Relaxed structures from a DFT study of AsH3 adsorbed on amorphous Si3N4 with 4.3 NH2 and 4.3 NH per nm²

They can include metastable forms and reference structures, such as a clean host or a free molecule. Learned potentials proposed many of the starting structures, and made any amorphous part.

A slab (AsH31N46Si31), relaxed in r2SCAN+rVV10 with the first 39 atoms held:
109
Lattice="10.7284 0 0 0.5929 10.8538 0 0 0 26" pbc="T T F"
H 2.188 4.547 5
H 5.754 2.33 5.18
H 10.494 4.261 5.169
H 3.997 7.335 5.398
H 6.981 8.052 5.417
H 3.483 2.948 5.589
H 6.258 10.457 5.727
H 5.228 4.859 5.786
Si 1.007 4.577 5.898
H 1.956 8.568 6.009
H 10.335 1.802 6.179
N 3.734 6.919 6.282
Si 5.192 1.868 6.478
N 3.711 2.662 6.536
N 8.811 6.255 6.483
H 2.967 10.382 6.474
N 5.474 0.144 6.553
H 8.732 0.884 6.606
H 11.187 8.916 6.608
N 0.959 6.191 6.706
Si 7.428 7.49 6.714
N 8.138 0.096 6.828
Si 4.791 5.75 6.882
Si 2.231 7.385 6.867
N 10.335 8.554 7.019
N 1.193 3.546 7.276
Si 10.277 6.88 7.401
N 3.258 10.443 7.433
Si 10.619 2.415 7.501
N 6.178 6.616 7.522
Si 6.697 0.455 7.707
N 6.376 2.136 7.84
Si 2.889 3.427 7.774
Si 9.291 9.658 7.783
Si 8.696 4.95 7.914
N 7.897 8.588 7.904
N 9.094 3.269 7.985
N 3.942 4.813 8.137
N 2.371 7.853 8.543
Si 2.262 0.795 8.616
N 0.54 1.137 8.561
Si 3.486 9.261 8.63
Si 7.496 3.029 8.837
N 9.801 5.963 8.785
N 7.274 4.741 8.892
N 3.075 2.263 9
N 4.981 8.626 9.001
Si 6.64 8.917 9.041
Si 6.426 6.201 9.216
N 7.103 10.531 9.344
N 9.647 10.522 9.314
Si 3.919 5.098 9.822
N 3.428 10.559 9.807
Si 10.527 0.267 9.897
Si 1.964 7.07 10.104
N 7.038 7.59 10.101
N 5.013 6.284 10.247
N 2.296 5.346 10.278
Si 10.035 5.742 10.445
N 7.786 2.458 10.456
Si 8.427 10.339 10.508
Si 3.654 2.449 10.623
N 4.637 3.792 10.595
Si 4.704 7.945 10.617
N 0.967 9.682 10.612
N 10.524 4.107 10.808
N 11.109 7.051 10.762
N 3.036 7.995 11.142
N 4.741 1.269 11.239
N 10.482 1.357 11.268
Si 9.43 2.773 11.269
Si 4.378 10.706 11.264
Si 1.453 4.257 11.385
Si 10.64 8.576 11.424
N 8.964 8.866 11.37
Si 6.449 1.774 11.544
H 5.089 4.03 11.47
N 8.725 6.019 11.509
Si 7.926 7.511 11.544
N 2.227 2.702 11.589
N 5.263 9.277 11.59
Si 2.146 9.367 11.841
N 7.386 0.39 11.896
Si 1.269 1.399 12.228
H 8.592 5.321 12.233
N 2.944 10.834 12.316
H 5.76 9.113 12.459
H 7.861 10.678 12.724
N 6.199 2.835 12.858
N 9.002 3.215 12.897
N 0.863 8.81 12.878
N 1.518 4.967 12.963
N 7.068 7.654 13.046
H 4.482 5.77 13.076
H 1.054 5.859 13.069
H 6.869 3.521 13.166
H 6.506 6.863 13.336
H 8.52 2.485 13.411
H 5.326 2.844 13.359
H 9.847 3.426 13.419
H 0.985 8.138 13.622
H 1.257 4.34 13.715
N 0.781 1.827 13.835
H 7.657 7.926 13.824
H 10.717 1.288 14.165
H 1.531 1.703 14.505
As 3.978 5.937 14.495
H 3.906 4.439 14.716
H 5.406 5.979 15.06

A slab (AsH31N46Si31), relaxed in r2SCAN+rVV10 with the first 39 atoms held:
109
Lattice="10.7284 0 0 0.5929 10.8538 0 0 0 26" pbc="T T F"
H 2.188 4.547 5
H 5.754 2.33 5.18
H 10.494 4.261 5.169
H 3.997 7.335 5.398
H 6.981 8.052 5.417
H 3.483 2.948 5.589
H 6.258 10.457 5.727
H 5.228 4.859 5.786
Si 1.007 4.577 5.898
H 1.956 8.568 6.009
H 10.335 1.802 6.179
N 3.734 6.919 6.282
Si 5.192 1.868 6.478
N 3.711 2.662 6.536
N 8.811 6.255 6.483
H 2.967 10.382 6.474
N 5.474 0.144 6.553
H 8.732 0.884 6.606
H 11.187 8.916 6.608
N 0.959 6.191 6.706
Si 7.428 7.49 6.714
N 8.138 0.096 6.828
Si 4.791 5.75 6.882
Si 2.231 7.385 6.867
N 10.335 8.554 7.019
N 1.193 3.546 7.276
Si 10.277 6.88 7.401
N 3.258 10.443 7.433
Si 10.619 2.415 7.501
N 6.178 6.616 7.522
Si 6.697 0.455 7.707
N 6.376 2.136 7.84
Si 2.889 3.427 7.774
Si 9.291 9.658 7.783
Si 8.696 4.95 7.914
N 7.897 8.588 7.904
N 9.094 3.269 7.985
N 3.942 4.813 8.137
N 2.371 7.853 8.543
Si 2.263 0.795 8.616
N 0.541 1.138 8.56
Si 3.486 9.261 8.629
Si 7.496 3.029 8.837
N 9.8 5.963 8.787
N 7.275 4.741 8.894
N 3.075 2.262 8.999
N 4.98 8.626 8.998
Si 6.639 8.918 9.04
Si 6.425 6.201 9.217
N 7.104 10.531 9.343
N 9.648 10.524 9.312
Si 3.921 5.095 9.823
N 3.428 10.559 9.807
Si 10.529 0.267 9.896
Si 1.966 7.069 10.103
N 7.033 7.592 10.104
N 5.012 6.284 10.247
N 2.297 5.346 10.277
Si 10.034 5.744 10.448
N 7.788 2.456 10.456
Si 8.429 10.339 10.506
Si 3.656 2.45 10.622
N 4.641 3.79 10.591
Si 4.704 7.945 10.616
N 0.968 9.681 10.608
N 10.522 4.109 10.814
N 11.111 7.051 10.761
N 3.036 7.995 11.141
N 4.742 1.268 11.239
N 10.486 1.355 11.269
Si 9.433 2.77 11.27
Si 4.378 10.706 11.263
Si 1.455 4.26 11.387
Si 10.641 8.576 11.419
N 8.967 8.864 11.361
Si 6.451 1.77 11.539
H 5.1 4.011 11.469
N 8.728 6.028 11.518
Si 7.923 7.516 11.546
N 2.228 2.705 11.586
N 5.26 9.278 11.589
Si 2.147 9.368 11.838
N 7.386 0.385 11.897
Si 1.274 1.403 12.227
H 8.573 5.323 12.231
N 2.943 10.835 12.314
H 5.787 9.126 12.443
H 7.846 10.663 12.715
N 6.193 2.859 12.832
N 9.006 3.192 12.905
N 0.861 8.814 12.874
N 1.526 4.98 12.96
H 4.505 5.69 13.019
N 7.064 7.687 13.043
H 1.094 5.89 13.051
H 6.926 3.443 13.204
H 6.401 6.966 13.306
H 8.573 2.423 13.408
H 5.401 2.731 13.441
H 9.854 3.416 13.416
H 0.974 8.144 13.621
H 1.24 4.372 13.718
N 0.796 1.848 13.833
H 7.664 7.871 13.837
H 10.778 1.272 14.204
As 4.217 5.21 14.424
H 1.572 1.798 14.485
H 3.553 6.519 14.802
H 5.577 5.704 14.937

A slab (AsH31N46Si31), relaxed in r2SCAN+rVV10 with the first 39 atoms held:
109
Lattice="10.7284 0 0 0.5929 10.8538 0 0 0 26" pbc="T T F"
H 2.188 4.547 5
H 5.754 2.33 5.18
H 10.494 4.261 5.169
H 3.997 7.335 5.398
H 6.981 8.052 5.417
H 3.483 2.948 5.589
H 6.258 10.457 5.727
H 5.228 4.859 5.786
Si 1.007 4.577 5.898
H 1.956 8.568 6.009
H 10.335 1.802 6.179
N 3.734 6.919 6.282
Si 5.192 1.868 6.478
N 3.711 2.662 6.536
N 8.811 6.255 6.483
H 2.967 10.382 6.474
N 5.474 0.144 6.553
H 8.732 0.884 6.606
H 11.187 8.916 6.608
N 0.959 6.191 6.706
Si 7.428 7.49 6.714
N 8.138 0.096 6.828
Si 4.791 5.75 6.882
Si 2.231 7.385 6.867
N 10.335 8.554 7.019
N 1.193 3.546 7.276
Si 10.277 6.88 7.401
N 3.258 10.443 7.433
Si 10.619 2.415 7.501
N 6.178 6.616 7.522
Si 6.697 0.455 7.707
N 6.376 2.136 7.84
Si 2.889 3.427 7.774
Si 9.291 9.658 7.783
Si 8.696 4.95 7.914
N 7.897 8.588 7.904
N 9.094 3.269 7.985
N 3.942 4.813 8.137
N 2.371 7.853 8.543
Si 2.263 0.795 8.616
N 0.541 1.138 8.561
Si 3.486 9.261 8.629
Si 7.496 3.029 8.838
N 9.801 5.963 8.787
N 7.275 4.741 8.893
N 3.076 2.262 8.999
N 4.98 8.626 8.998
Si 6.638 8.918 9.039
Si 6.424 6.2 9.217
N 7.103 10.531 9.343
N 9.646 10.524 9.312
Si 3.919 5.097 9.823
N 3.428 10.559 9.807
Si 10.527 0.268 9.896
Si 1.965 7.068 10.101
N 7.032 7.592 10.103
N 5.012 6.283 10.248
N 2.294 5.345 10.271
Si 10.036 5.743 10.448
N 7.786 2.458 10.457
Si 8.427 10.338 10.507
Si 3.654 2.449 10.623
N 4.636 3.792 10.596
Si 4.705 7.944 10.615
N 0.966 9.682 10.608
N 10.524 4.11 10.816
N 11.111 7.052 10.76
N 3.035 7.996 11.138
N 4.741 1.268 11.239
N 10.482 1.356 11.268
Si 9.433 2.772 11.271
Si 4.378 10.706 11.263
Si 1.458 4.259 11.387
Si 10.64 8.576 11.42
N 8.966 8.863 11.363
Si 6.45 1.771 11.541
H 5.09 4.023 11.473
N 8.731 6.028 11.517
Si 7.922 7.514 11.544
N 2.226 2.701 11.587
N 5.257 9.277 11.591
Si 2.146 9.369 11.836
N 7.385 0.386 11.897
Si 1.27 1.4 12.227
H 8.572 5.32 12.226
N 2.943 10.834 12.315
H 5.793 9.128 12.44
H 7.851 10.666 12.718
N 6.192 2.851 12.841
N 9.004 3.202 12.903
N 0.862 8.812 12.874
N 1.549 4.976 12.958
N 7.054 7.673 13.036
H 1.103 5.877 13.066
H 6.903 3.469 13.197
H 6.365 6.967 13.271
H 8.56 2.446 13.413
H 5.371 2.765 13.416
H 9.849 3.434 13.417
H 0.973 8.144 13.622
H 1.304 4.364 13.726
H 4.674 5.16 13.657
N 0.784 1.83 13.834
H 3.729 7.109 13.794
H 7.646 7.819 13.844
H 10.734 1.279 14.175
H 1.541 1.731 14.5
As 3.947 5.941 14.734
H 5.256 6.538 15.256

A slab (AsH31N46Si31), relaxed in r2SCAN+rVV10 with the first 39 atoms held:
109
Lattice="10.7284 0 0 0.5929 10.8538 0 0 0 26" pbc="T T F"
H 2.188 4.547 5
H 5.754 2.33 5.18
H 10.494 4.261 5.169
H 3.997 7.335 5.398
H 6.981 8.052 5.417
H 3.483 2.948 5.589
H 6.258 10.457 5.727
H 5.228 4.859 5.786
Si 1.007 4.577 5.898
H 1.956 8.568 6.009
H 10.335 1.802 6.179
N 3.734 6.919 6.282
Si 5.192 1.868 6.478
N 3.711 2.662 6.536
N 8.811 6.255 6.483
H 2.967 10.382 6.474
N 5.474 0.144 6.553
H 8.732 0.884 6.606
H 11.187 8.916 6.608
N 0.959 6.191 6.706
Si 7.428 7.49 6.714
N 8.138 0.096 6.828
Si 4.791 5.75 6.882
Si 2.231 7.385 6.867
N 10.335 8.554 7.019
N 1.193 3.546 7.276
Si 10.277 6.88 7.401
N 3.258 10.443 7.433
Si 10.619 2.415 7.501
N 6.178 6.616 7.522
Si 6.697 0.455 7.707
N 6.376 2.136 7.84
Si 2.889 3.427 7.774
Si 9.291 9.658 7.783
Si 8.696 4.95 7.914
N 7.897 8.588 7.904
N 9.094 3.269 7.985
N 3.942 4.813 8.137
N 2.371 7.853 8.543
Si 2.262 0.795 8.617
N 0.54 1.138 8.562
Si 3.486 9.261 8.63
Si 7.495 3.03 8.838
N 9.802 5.962 8.785
N 7.273 4.741 8.89
N 3.077 2.264 8.999
N 4.98 8.627 9.003
Si 6.639 8.916 9.04
Si 6.425 6.2 9.216
N 7.102 10.531 9.343
N 9.645 10.521 9.314
Si 3.918 5.099 9.822
N 3.426 10.559 9.808
Si 10.524 0.269 9.898
Si 1.963 7.07 10.103
N 7.04 7.588 10.098
N 5.012 6.284 10.247
N 2.294 5.347 10.273
Si 10.036 5.741 10.445
N 7.785 2.461 10.458
Si 8.424 10.338 10.509
Si 3.654 2.449 10.624
N 4.635 3.795 10.603
Si 4.702 7.944 10.618
N 0.964 9.682 10.611
N 10.527 4.108 10.813
N 11.108 7.052 10.762
N 3.033 7.996 11.141
N 4.739 1.268 11.237
N 10.48 1.358 11.27
Si 9.429 2.775 11.272
Si 4.377 10.705 11.263
Si 1.457 4.257 11.386
Si 10.637 8.576 11.423
N 8.96 8.864 11.372
Si 6.447 1.774 11.546
H 5.054 4.057 11.487
N 8.724 6.016 11.506
Si 7.925 7.507 11.542
N 2.226 2.699 11.587
N 5.263 9.277 11.59
Si 2.144 9.369 11.839
N 7.384 0.39 11.894
Si 1.268 1.399 12.227
H 8.599 5.32 12.234
N 2.943 10.833 12.316
H 5.744 9.109 12.467
H 7.867 10.685 12.727
N 6.204 2.805 12.887
N 8.999 3.224 12.896
N 0.859 8.813 12.877
N 1.546 4.967 12.961
N 7.058 7.633 13.041
H 6.836 3.547 13.139
H 1.095 5.866 13.073
H 5.296 2.875 13.315
H 6.522 6.819 13.318
H 8.49 2.514 13.412
H 9.842 3.424 13.425
H 0.967 8.149 13.629
H 1.288 4.344 13.718
N 0.778 1.826 13.834
H 7.631 7.918 13.825
H 3.357 7.148 14.042
H 10.708 1.294 14.16
As 4.186 5.939 14.404
H 1.525 1.697 14.507
H 3.185 5.434 15.42
H 4.951 6.714 15.478
